Relaxed structures from a DFT study of these cases:
- a Si dangling bond (backed by three C) with added F near the interface of nitrided SiO2 on the polar faces of 4H-SiC
- a Si dangling bond (backed by three C) near the interface of nitrided SiO2 on the polar faces of 4H-SiC

They can include metastable forms and reference structures, such as a clean host or a free molecule. Learned potentials proposed many of the starting structures, and made any amorphous part.

A periodic cell (C83FH3N13O62Si122, charge +1), relaxed in r2SCAN:
284
Lattice="11.0972 0 0 -0.4268 11.089 0 -0.4669 -0.38 26.8402" pbc="T T T"
C 7.978 0.704 0.519
C 3.292 7.285 0.648
C 0.208 7.95 0.64
C 2.024 2.064 0.691
C 6.341 6.514 0.734
C 10.126 2.945 0.768
C 1.218 5.07 0.831
N 8.359 8.784 0.842
N 5.405 9.564 0.83
N 5.007 1.383 0.894
N 4.197 4.295 0.941
N 2.447 10.258 0.918
N 10.543 10.976 0.873
N 7.095 3.61 0.959
N 9.249 5.826 0.991
Si 5.029 7.851 1.248
Si 10.03 9.283 1.232
Si 7.099 10.008 1.219
Si 1.574 0.33 1.317
Si 9.716 1.141 1.263
Si 6.682 1.905 1.329
Si 3.762 2.602 1.313
Si 2.002 8.542 1.267
Si 4.147 10.758 1.312
Si 0.762 3.348 1.379
Si 8.776 4.138 1.41
Si 5.843 4.781 1.415
Si 2.947 5.521 1.396
Si -0.159 6.255 1.438
Si 8.044 7.077 1.379
C 10.098 9.226 3.135
C 9.663 1.135 3.167
C 6.707 1.858 3.229
C 3.722 2.612 3.21
C 0.746 3.358 3.246
C 4.996 7.774 3.175
C 2.012 8.472 3.154
C 7.128 10.027 3.162
C 4.159 10.725 3.2
C 1.576 0.378 3.254
C 8.831 4.09 3.285
C 5.857 4.832 3.287
C 2.886 5.563 3.271
C -0.119 6.293 3.296
C 7.976 7.057 3.261
Si 0.701 9.658 3.733
Si 3.351 0.891 3.796
Si 0.251 1.653 3.79
Si 6.698 8.298 3.843
Si 3.712 9.004 3.826
Si 8.836 10.485 3.808
Si 6.282 0.139 3.86
Si 8.4 2.357 3.875
Si 5.431 3.098 3.881
Si 2.456 3.834 3.882
Si 10.544 4.572 3.904
Si 7.556 5.331 3.908
Si 4.585 6.066 3.888
Si 1.595 6.782 3.881
Si 9.683 7.536 3.881
C 0.705 9.655 5.577
Si 1.577 0.36 5.73
C 3.327 0.89 5.686
C 0.273 1.639 5.68
C 3.708 9.008 5.748
C 8.837 10.482 5.73
C 6.268 0.137 5.775
C 8.417 2.346 5.78
C 5.43 3.095 5.779
C 2.45 3.838 5.775
C 10.554 4.572 5.792
C 7.561 5.324 5.795
C 4.582 6.067 5.782
C 1.592 6.795 5.784
C 9.686 7.541 5.78
C 6.695 8.285 5.759
Si 9.696 1.1 6.383
Si 6.705 1.86 6.412
Si 3.722 2.607 6.39
Si 0.746 3.34 6.388
Si 8.837 4.085 6.403
Si 5.854 4.828 6.414
Si 2.879 5.569 6.405
Si -0.125 6.312 6.403
Si 7.979 7.052 6.411
Si 4.995 7.788 6.408
Si 2.006 8.524 6.387
Si 10.122 9.266 6.376
Si 7.128 10 6.398
Si 4.129 10.725 6.399
F 1.504 -0.045 7.361
C 9.712 1.105 8.283
C 6.707 1.867 8.308
C 3.735 2.605 8.284
C 0.74 3.34 8.282
C 8.835 4.092 8.281
C 5.853 4.829 8.307
C 2.878 5.572 8.29
C -0.129 6.325 8.287
C 7.987 7.054 8.309
C 4.992 7.788 8.307
C 2.001 8.551 8.324
C 10.143 9.293 8.308
C 7.132 10.003 8.3
C 4.122 10.738 8.32
C 1.592 0.394 8.793
Si 7.987 0.638 8.944
Si 10.097 2.844 8.884
Si 7.135 3.599 8.943
Si 1.163 5.11 8.895
Si 9.272 5.812 8.938
Si 6.275 6.556 8.948
Si 8.42 8.779 8.944
Si 5.001 1.371 8.958
Si 2.059 2.172 8.967
Si 4.153 4.341 8.95
Si 3.286 7.29 8.958
Si 0.296 8.037 8.97
Si 5.427 9.503 8.953
Si 10.903 -0.11 9.107
Si 2.499 10.194 9.133
C 10.088 2.835 10.737
C 7.989 0.64 10.847
C 2.047 2.08 10.817
C 7.14 3.601 10.84
C 1.164 5.106 10.761
C 9.274 5.805 10.843
C 6.276 6.549 10.845
C 8.42 8.782 10.845
C 4.991 1.366 10.858
C 4.148 4.328 10.863
C 3.279 7.271 10.873
C 0.284 8.027 10.887
C 5.42 9.49 10.861
C -0.141 -0.101 10.964
C 2.453 10.208 10.993
Si 0.722 3.345 11.199
Si 9.691 1.159 11.505
Si 6.702 1.879 11.467
Si 3.716 2.607 11.507
Si 8.865 4.07 11.46
Si 5.867 4.826 11.493
Si 2.846 5.54 11.506
Si -0.121 6.279 11.512
Si 7.99 7.05 11.454
Si 4.988 7.754 11.51
Si 10.109 9.266 11.543
Si 7.126 10.004 11.478
Si 4.167 10.728 11.532
Si 1.59 0.392 11.591
Si 1.99 8.475 11.553
C 0.729 3.333 12.919
C 6.688 1.889 13.337
C 8 7.061 13.319
C 9.72 1.184 13.391
C 3.693 2.615 13.408
C 8.9 4.057 13.381
C 5.904 4.835 13.406
C 2.826 5.505 13.444
C 4.971 7.726 13.432
C 1.97 8.475 13.423
C 10.112 9.307 13.439
C 7.117 10.014 13.367
C 4.152 10.716 13.41
C -0.128 6.254 13.467
C 1.594 0.419 13.557
Si 2.215 3.742 13.926
Si -0.378 4.391 13.942
Si 7.659 5.336 13.947
Si 6.268 0.166 13.992
Si 0.356 1.848 13.954
Si 8.402 2.372 13.972
Si 5.428 3.134 14.022
Si 9.675 7.579 13.998
Si 6.701 8.266 13.995
Si 3.69 8.981 13.973
Si 8.806 10.557 13.99
Si 3.343 0.893 14.06
Si 4.553 5.965 14.075
Si 1.568 6.727 14.12
Si 0.72 9.736 14.127
C 0.739 3.312 15.238
H 6.71 8.259 15.475
O 8.387 2.209 15.61
O 7.942 5.456 15.561
O 3.494 8.932 15.595
O 8.557 10.747 15.621
N 6.314 0.419 15.73
O 3.648 0.978 15.679
O 4.551 5.684 15.712
N 9.501 7.769 15.705
N 5.386 3.112 15.778
N 1.634 6.782 15.892
N 0.741 9.416 15.866
Si 7.932 0.767 16.24
Si 5.072 1.476 16.334
H 0.729 3.288 16.327
Si 2.14 8.422 16.337
Si 8.981 6.312 16.465
O 10.353 5.434 16.717
Si -0.624 8.764 16.74
Si 5.007 4.502 16.757
Si 0.609 6.24 17.203
O 6.117 5.173 17.737
O 7.928 0.876 17.816
O 3.899 3.933 17.839
O 8.223 6.764 17.786
O 0.031 7.668 17.756
O 4.924 1.533 17.947
O 2.604 8.394 17.86
O 9.746 9.677 17.857
O 1.165 5.634 18.619
Si 6.869 6.346 18.552
O 5.953 7.674 18.705
O 0.291 0.636 18.838
Si 3.996 2.602 18.777
O 2.525 1.979 18.995
Si 10.011 10.464 19.24
Si 7.626 0.385 19.317
Si 2.475 8.839 19.394
O 6.035 10.337 19.352
O 2.08 10.406 19.392
Si 1.729 0.726 19.588
O 9.013 -0.235 19.827
Si 5.54 8.832 19.764
O 7.429 5.799 19.958
Si 0.687 6.357 20.034
O 3.953 8.771 20.032
O 10.146 6.205 20.122
O 1.438 7.815 20.12
O 7.408 1.735 20.172
O 4.637 2.849 20.229
O -0.374 9.785 20.567
Si 8.807 5.522 20.765
O 8.927 3.896 20.898
O 1.414 0.845 21.188
O 6.244 8.428 21.156
Si 7.924 2.709 21.372
O 1.201 5.609 21.382
Si 5.128 2.618 21.747
Si 0.209 10.647 21.836
O 6.551 3.37 21.948
O 5.41 1.062 22.134
O 8.582 6.17 22.219
O 7.573 10.431 22.172
O 8.673 1.831 22.515
Si 6.596 9.2 22.514
O 10.524 0.006 22.785
O 3.974 3.111 22.75
O 1.264 9.876 22.798
Si 8.974 0.315 23.004
Si 1.299 5.769 22.98
O 5.286 9.798 23.241
O 2.354 6.916 23.41
Si 5.263 0.23 23.512
Si 7.729 6.621 23.49
O 7.327 8.173 23.481
O 1.828 4.373 23.571
O 6.405 5.701 23.65
O -0.098 6.128 23.701
O 3.707 0.216 23.874
Si 3.186 3.656 24.036
Si 2.032 10.338 24.153
O 8.626 0.006 24.576
O 6.131 0.866 24.75
O 4.598 7.311 24.672
O 4.212 4.667 24.775
Si 5.303 5.854 24.808
O 8.635 6.533 24.808
Si 3 7.511 24.756
O 2.568 9.04 24.935
O 1.496 0.115 25.119
O 2.65 2.523 25.065
Si 10.128 6.047 25.058
O -0.063 2.149 25.183
O 8.254 2.373 25.329
O 9.986 4.466 25.435
Si 7.588 0.869 25.483
Si 1.416 1.643 25.649
Si 9.725 2.911 25.784
O 2.544 6.666 26.079
O -0.271 7.136 26.082
O 6.138 5.858 26.19
H 0.799 4.712 26.581

A periodic cell (C83FH3N13O62Si122, charge +1), relaxed in r2SCAN:
284
Lattice="11.0972 0 0 -0.4268 11.089 0 -0.4669 -0.38 26.8402" pbc="T T T"
C 7.961 0.717 0.529
C 2.005 2.077 0.704
C 3.269 7.306 0.693
C 0.191 7.969 0.679
C 10.108 2.958 0.777
C 1.199 5.084 0.846
C 6.325 6.53 0.752
N 4.982 1.391 0.918
N 8.357 8.805 0.887
N 5.385 9.583 0.867
N 2.429 10.268 0.945
N 10.523 10.99 0.89
N 7.073 3.623 0.964
N 4.173 4.299 0.972
N 9.233 5.844 1.001
Si 7.084 10.026 1.244
Si 1.555 0.344 1.347
Si 9.7 1.154 1.28
Si 6.658 1.917 1.335
Si 3.735 2.603 1.349
Si 5.011 7.868 1.272
Si 1.976 8.568 1.327
Si 10.029 9.308 1.284
Si 0.744 3.359 1.393
Si 8.757 4.154 1.411
Si 5.823 4.792 1.427
Si 2.926 5.533 1.418
Si 8.032 7.094 1.397
Si 4.119 10.773 1.354
Si -0.175 6.271 1.453
C 1.549 0.403 3.25
C 9.644 1.154 3.181
C 6.682 1.871 3.232
C 4.979 7.786 3.197
C 1.977 8.515 3.233
C 10.11 9.26 3.208
C 7.109 10.045 3.183
C 3.69 2.604 3.254
C 0.723 3.37 3.259
C 8.809 4.108 3.284
C 5.837 4.842 3.298
C 2.864 5.579 3.291
C -0.136 6.312 3.309
C 7.965 7.075 3.276
C 4.121 10.746 3.25
Si 0.249 1.651 3.817
Si 8.819 10.508 3.828
Si 6.256 0.155 3.872
Si 3.269 0.884 3.88
Si 8.374 2.376 3.866
Si 5.404 3.104 3.888
Si 2.43 3.843 3.894
Si 10.523 4.589 3.901
Si 7.538 5.347 3.91
Si 4.567 6.075 3.898
Si 1.575 6.802 3.903
Si 9.675 7.56 3.897
Si 6.684 8.312 3.853
Si 3.697 9.016 3.859
Si 0.706 9.754 3.869
C 0.207 1.692 5.686
C 8.823 10.503 5.744
C 6.253 0.146 5.785
C 3.258 0.879 5.798
C 8.364 2.38 5.765
C 5.404 3.103 5.782
C 2.423 3.839 5.784
C 10.519 4.609 5.786
C 7.539 5.343 5.796
C 4.568 6.067 5.792
C 1.579 6.802 5.801
C 9.681 7.564 5.79
C 6.688 8.293 5.769
C 3.711 9.002 5.778
C 0.725 9.768 5.795
Si 1.475 0.481 6.236
Si 9.63 1.148 6.358
Si 6.672 1.872 6.41
Si 3.707 2.607 6.399
Si 0.697 3.383 6.373
Si 8.809 4.106 6.394
Si 5.84 4.829 6.414
Si 2.868 5.559 6.406
Si -0.14 6.331 6.405
Si 7.975 7.063 6.411
Si 4.998 7.779 6.418
Si 2.025 8.51 6.434
Si 10.11 9.283 6.404
Si 7.122 10.007 6.395
Si 4.125 10.717 6.414
C 1.193 0.755 8.078
C 9.577 1.165 8.247
C 6.663 1.863 8.307
C 3.726 2.567 8.284
C 0.688 3.396 8.266
C 8.809 4.109 8.273
C 5.852 4.808 8.309
C 2.895 5.483 8.29
C -0.129 6.334 8.288
C 8.001 7.049 8.311
C 5.029 7.742 8.32
C 10.159 9.29 8.305
C 7.173 9.987 8.296
C 4.23 10.668 8.334
C 2.105 8.346 8.356
F 1.598 10.618 8.398
Si 10.806 -0.033 8.92
Si 7.934 0.642 8.935
Si 2.008 2.21 8.884
Si 10.058 2.869 8.864
Si 7.125 3.586 8.938
Si 1.157 5.117 8.891
Si 9.277 5.812 8.935
Si 8.451 8.766 8.943
Si 4.987 1.336 8.964
Si 4.165 4.283 8.953
Si 6.305 6.523 8.952
Si 3.355 7.141 8.974
Si 0.333 8.021 8.975
Si 5.522 9.445 8.959
Si 2.824 9.849 9.16
C 2.061 2.045 10.73
C 10.096 2.828 10.713
C -0.092 -0.101 10.812
C 8 0.619 10.834
C 7.153 3.579 10.835
C 1.183 5.091 10.754
C 9.293 5.79 10.838
C 6.304 6.52 10.848
C 8.445 8.765 10.838
C 5.007 1.335 10.856
C 4.167 4.295 10.863
C 3.319 7.22 10.885
C 0.312 8.006 10.88
C 5.455 9.452 10.864
C 2.502 10.158 10.935
Si 0.739 3.32 11.159
Si 9.722 1.139 11.445
Si 8.879 4.055 11.448
Si 1.619 0.366 11.476
Si 6.718 1.858 11.461
Si 3.723 2.574 11.478
Si 5.886 4.799 11.493
Si 2.866 5.5 11.514
Si -0.102 6.257 11.506
Si 8.015 7.032 11.451
Si 5.023 7.717 11.521
Si 2.017 8.428 11.548
Si 10.145 9.268 11.484
Si 7.156 9.982 11.476
Si 4.207 10.701 11.529
C 0.76 3.307 12.881
C 9.748 1.154 13.338
C 6.707 1.865 13.327
C 8.024 7.042 13.312
C 3.709 2.585 13.381
C 8.923 4.034 13.364
C 5.926 4.811 13.404
C 2.847 5.473 13.447
C 4.999 7.699 13.437
C 1.999 8.447 13.41
C 10.141 9.299 13.391
C 7.141 9.991 13.361
C 4.178 10.686 13.396
C 1.624 0.387 13.476
C -0.104 6.231 13.458
Si 0.384 1.812 13.899
Si 8.43 2.344 13.94
Si 2.235 3.708 13.908
Si -0.353 4.359 13.914
Si 7.685 5.314 13.94
Si 6.291 0.144 13.984
Si 3.362 0.865 14.025
Si 5.445 3.109 14.01
Si 9.701 7.567 13.973
Si 6.73 8.244 13.995
Si 3.717 8.954 13.967
Si 8.833 10.539 13.964
Si 4.576 5.94 14.075
Si 1.59 6.7 14.118
Si 0.745 9.718 14.087
C 0.756 3.267 15.204
H 6.741 8.241 15.475
O 3.661 0.95 15.648
O 8.42 2.184 15.577
O 7.972 5.44 15.551
O 3.515 8.917 15.585
O 8.585 10.736 15.596
N 6.332 0.402 15.72
O 4.572 5.668 15.71
N 9.524 7.768 15.679
N 5.393 3.091 15.766
N 0.76 9.413 15.831
N 1.653 6.773 15.888
Si 7.956 0.751 16.222
Si 5.078 1.453 16.32
H 0.738 3.236 16.292
Si 2.154 8.418 16.322
Si 9.003 6.312 16.449
O 10.374 5.434 16.709
Si -0.605 8.77 16.716
Si 5.028 4.485 16.752
Si 0.625 6.241 17.205
O 6.139 5.163 17.726
O 0.044 7.675 17.736
O 7.95 0.874 17.797
O 3.919 3.923 17.833
O 8.233 6.771 17.762
O 2.606 8.403 17.847
O 9.773 9.687 17.835
O 4.918 1.514 17.932
Si 6.882 6.35 18.536
O 1.168 5.645 18.629
O 5.959 7.675 18.687
O 0.282 0.647 18.84
Si 3.999 2.588 18.768
O 2.52 1.981 18.977
Si 10.016 10.463 19.232
Si 7.631 0.381 19.298
O 6.031 10.343 19.32
Si 2.477 8.849 19.382
O 2.077 10.415 19.375
Si 1.725 0.733 19.582
Si 5.544 8.837 19.742
O 9.005 -0.266 19.807
O 7.439 5.817 19.946
Si 0.688 6.371 20.044
O 3.957 8.777 20.013
O 10.146 6.22 20.126
O 1.439 7.83 20.111
O 7.422 1.732 20.155
O 4.629 2.83 20.225
O -0.37 9.793 20.564
Si 8.808 5.528 20.764
O 8.928 3.9 20.878
O 6.248 8.447 21.137
O 1.42 0.851 21.183
Si 7.923 2.714 21.355
O 1.195 5.643 21.403
Si 5.125 2.628 21.747
Si 0.206 10.659 21.835
O 6.55 3.384 21.92
O 5.415 1.077 22.14
O 8.571 6.153 22.227
O 7.568 10.448 22.168
O 8.664 1.845 22.51
Si 6.593 9.213 22.5
O 10.516 0.027 22.773
O 3.981 3.136 22.756
O 1.254 9.889 22.806
Si 8.966 0.331 23.004
Si 1.292 5.789 23.004
O 5.279 9.805 23.229
O 2.347 6.932 23.444
Si 5.258 0.236 23.514
Si 7.719 6.628 23.492
O 7.325 8.181 23.46
O 1.824 4.385 23.573
O 6.387 5.72 23.664
O -0.102 6.146 23.731
O 3.7 0.232 23.865
Si 3.182 3.671 24.044
Si 2.023 10.359 24.159
O 8.62 0.019 24.575
O 4.583 7.329 24.714
O 6.124 0.866 24.756
O 4.196 4.687 24.793
Si 5.291 5.871 24.829
O 8.623 6.554 24.812
Si 2.984 7.535 24.792
O 2.564 9.069 24.947
O 1.488 0.137 25.122
O 2.644 2.537 25.07
Si 10.114 6.069 25.085
O -0.07 2.172 25.194
O 8.245 2.381 25.334
Si 7.581 0.876 25.491
O 9.965 4.485 25.451
Si 1.408 1.662 25.663
Si 9.713 2.926 25.795
O 2.509 6.711 26.12
O -0.299 7.163 26.114
O 6.13 5.871 26.208
H 0.784 4.727 26.597

A periodic cell (C83FH3N13O62Si122, net moment 1 μB), relaxed in r2SCAN:
284
Lattice="11.0972 0 0 -0.4268 11.089 0 -0.4669 -0.38 26.8402" pbc="T T T"
C 7.987 0.702 0.533
C 3.287 7.283 0.648
C 0.203 7.946 0.648
C 2.028 2.061 0.689
C 6.347 6.504 0.708
C 10.131 2.938 0.779
C 1.215 5.05 0.823
N 5.412 9.568 0.819
N 5.014 1.392 0.873
N 4.205 4.276 0.928
N 8.369 8.783 0.857
N 2.45 10.252 0.899
N 10.542 10.971 0.872
N 7.099 3.604 0.952
N 9.237 5.815 0.962
Si 5.041 7.842 1.208
Si 7.104 10.007 1.23
Si 1.578 0.329 1.323
Si 9.729 1.135 1.295
Si 6.684 1.904 1.332
Si 3.764 2.589 1.33
Si 1.993 8.552 1.279
Si 10.039 9.287 1.258
Si 4.149 10.774 1.297
Si 0.765 3.329 1.407
Si 8.775 4.131 1.412
Si 5.846 4.772 1.409
Si 2.954 5.501 1.369
Si -0.174 6.238 1.408
Si 8.046 7.07 1.374
C 5.021 7.754 3.114
C 1.581 0.386 3.21
C 9.687 1.13 3.203
C 6.713 1.858 3.226
C 3.718 2.589 3.233
C 2.898 5.54 3.227
C -0.144 6.27 3.248
C 1.999 8.491 3.186
C 10.115 9.233 3.171
C 7.13 10.025 3.166
C 4.156 10.761 3.168
C 0.748 3.331 3.277
C 8.83 4.083 3.283
C 5.857 4.825 3.279
C 7.984 7.05 3.253
Si 3.782 9.026 3.717
Si 1.574 6.72 3.78
Si 6.705 8.291 3.835
Si 0.698 9.76 3.795
Si 8.836 10.483 3.835
Si 6.28 0.143 3.855
Si 3.293 0.867 3.858
Si 0.303 1.603 3.876
Si 8.408 2.35 3.88
Si 5.428 3.088 3.886
Si 2.459 3.822 3.894
Si 10.543 4.555 3.905
Si 7.556 5.324 3.908
Si 4.583 6.063 3.867
Si 9.691 7.531 3.876
C 1.559 6.718 5.626
C 3.801 9.037 5.56
C 0.726 9.736 5.701
C 6.277 0.138 5.767
C 3.294 0.871 5.762
C 0.31 1.595 5.775
C 8.416 2.345 5.777
C 5.431 3.094 5.779
C 2.452 3.835 5.787
C 10.547 4.568 5.791
C 7.554 5.322 5.793
C 4.572 6.07 5.767
C 9.689 7.53 5.771
C 6.696 8.275 5.756
Si 2.056 8.479 5.836
C 8.846 10.468 5.751
Si 1.6 0.355 6.396
Si 9.695 1.102 6.396
Si 6.707 1.859 6.411
Si 3.727 2.599 6.406
Si 0.738 3.335 6.407
Si 8.832 4.081 6.403
Si 5.844 4.828 6.415
Si 2.867 5.576 6.398
Si -0.122 6.31 6.387
Si 7.977 7.047 6.412
Si 4.984 7.792 6.391
Si 10.131 9.238 6.409
Si 7.127 9.993 6.401
Si 4.135 10.718 6.377
F 2.471 8.206 7.337
C 1.585 0.351 8.29
C 9.689 1.101 8.279
C 6.699 1.86 8.303
C 3.724 2.603 8.29
C 0.732 3.343 8.292
C 8.823 4.089 8.278
C 5.836 4.828 8.31
C 2.862 5.595 8.306
C -0.122 6.327 8.286
C 7.975 7.048 8.311
C 4.96 7.785 8.322
C 10.123 9.255 8.316
C 7.114 9.995 8.302
C 4.111 10.704 8.305
Si 7.98 0.628 8.94
Si 4.988 1.358 8.939
Si 2.023 2.082 8.898
Si 10.091 2.839 8.875
Si 7.121 3.595 8.938
Si 1.161 5.106 8.914
Si 9.266 5.806 8.935
Si 8.401 8.778 8.949
Si -0.118 -0.11 8.956
Si 4.128 4.335 8.954
Si 6.259 6.558 8.952
Si 5.403 9.492 8.965
Si 3.296 7.263 9.136
Si 0.216 8.008 9.101
Si 2.427 10.294 9.106
C 1.948 8.54 9.19
C 10.083 2.838 10.728
C 7.982 0.635 10.841
C 4.994 1.366 10.843
C 2.031 2.08 10.765
C 7.131 3.598 10.837
C 1.161 5.119 10.785
C 9.265 5.795 10.845
C 8.398 8.787 10.85
C -0.11 -0.1 10.871
C 4.141 4.319 10.871
C 6.278 6.547 10.856
C 5.397 9.485 10.879
C 3.33 7.217 11.019
C 0.192 7.995 11.003
C 2.434 10.311 11.005
Si 0.725 3.345 11.182
Si 8.856 4.062 11.45
Si 9.703 1.145 11.456
Si 6.696 1.876 11.455
Si 3.7 2.595 11.479
Si 5.859 4.823 11.493
Si 7.99 7.05 11.456
Si 1.976 8.499 11.499
Si 10.085 9.29 11.546
Si 7.106 10.004 11.479
Si 4.151 10.746 11.531
Si 1.575 0.425 11.575
Si 2.849 5.515 11.564
Si -0.145 6.258 11.559
Si 5.008 7.746 11.57
C 0.727 3.328 12.911
C 6.678 1.887 13.329
C 8 7.063 13.325
C 9.716 1.177 13.358
C 3.682 2.606 13.395
C 8.895 4.053 13.372
C 5.899 4.835 13.412
C 1.964 8.489 13.416
C 10.098 9.327 13.446
C 7.11 10.017 13.373
C 4.146 10.718 13.413
C 2.82 5.486 13.491
C -0.136 6.239 13.502
C 4.986 7.732 13.484
C 1.576 0.428 13.554
Si 0.344 1.842 13.943
Si 8.398 2.366 13.945
Si 2.203 3.727 13.936
Si -0.383 4.378 13.944
Si 7.659 5.334 13.945
Si 6.258 0.166 13.987
Si 3.329 0.89 14.05
Si 5.416 3.13 14.009
Si 9.675 7.585 13.994
Si 6.712 8.273 14.021
Si 3.682 8.986 13.977
Si 8.798 10.567 13.987
Si 4.554 5.968 14.095
Si 1.566 6.735 14.123
Si 0.713 9.746 14.117
C 0.716 3.29 15.237
H 6.76 8.275 15.501
O 8.384 2.212 15.588
O 7.951 5.451 15.562
O 3.486 8.955 15.603
O 8.552 10.761 15.621
N 6.306 0.424 15.729
O 3.633 0.981 15.676
O 4.566 5.695 15.736
N 9.503 7.773 15.706
N 5.372 3.11 15.773
N 1.633 6.802 15.901
N 0.73 9.434 15.868
Si 7.924 0.779 16.228
Si 5.058 1.474 16.325
H 0.696 3.261 16.326
Si 2.13 8.446 16.333
Si 8.987 6.314 16.459
O 10.359 5.441 16.733
Si -0.629 8.773 16.737
Si 5.013 4.498 16.758
Si 0.611 6.259 17.205
O 6.128 5.156 17.747
O 7.924 0.897 17.808
O 3.906 3.938 17.849
O 8.226 6.762 17.784
O 0.023 7.682 17.765
O 4.914 1.529 17.943
O 2.588 8.429 17.862
O 9.732 9.681 17.858
Si 6.874 6.341 18.546
O 1.172 5.654 18.623
O 5.957 7.67 18.703
O 0.302 0.633 18.823
Si 3.999 2.602 18.776
O 2.523 1.994 19.004
Si 10.011 10.473 19.232
Si 7.628 0.397 19.305
O 6.047 10.338 19.344
Si 2.478 8.855 19.399
O 2.095 10.426 19.43
Si 1.728 0.74 19.592
O 9.02 -0.206 19.823
Si 5.548 8.833 19.756
O 7.432 5.804 19.958
Si 0.689 6.374 20.033
O 3.961 8.774 20.026
O 10.148 6.215 20.122
O 1.442 7.832 20.129
O 7.402 1.742 20.17
O 4.644 2.838 20.229
O -0.378 9.797 20.564
Si 8.811 5.525 20.759
O 8.933 3.898 20.89
O 1.39 0.871 21.187
O 6.247 8.434 21.152
Si 7.926 2.713 21.367
O 1.199 5.624 21.382
Si 5.136 2.619 21.747
Si 0.203 10.661 21.832
O 6.557 3.38 21.945
O 5.431 1.069 22.145
O 8.584 6.165 22.217
O 7.577 10.437 22.166
O 8.674 1.835 22.511
Si 6.602 9.206 22.509
O 3.978 3.114 22.746
O 10.521 0.008 22.79
O 1.27 9.893 22.784
Si 8.972 0.32 23.007
Si 1.298 5.775 22.98
O 5.293 9.8 23.242
O 2.36 6.916 23.409
Si 5.275 0.233 23.522
Si 7.725 6.621 23.481
O 7.339 8.177 23.471
O 1.825 4.372 23.556
O 6.387 5.718 23.624
O -0.097 6.133 23.706
O 3.715 0.227 23.864
Si 3.182 3.657 24.029
Si 2.037 10.352 24.142
O 8.623 0.003 24.575
O 4.592 7.311 24.704
O 6.139 0.862 24.763
O 4.201 4.676 24.764
Si 5.302 5.853 24.803
O 8.626 6.517 24.799
Si 2.992 7.517 24.76
O 2.578 9.052 24.913
O 1.501 0.122 25.108
O 2.648 2.525 25.054
Si 10.123 6.043 25.061
O -0.06 2.147 25.185
O 8.263 2.366 25.334
O 9.988 4.46 25.427
Si 7.597 0.863 25.502
Si 1.419 1.647 25.656
Si 9.732 2.905 25.798
O 2.501 6.69 26.077
O -0.294 7.145 26.08
O 6.157 5.828 26.168
H 0.788 4.655 26.573
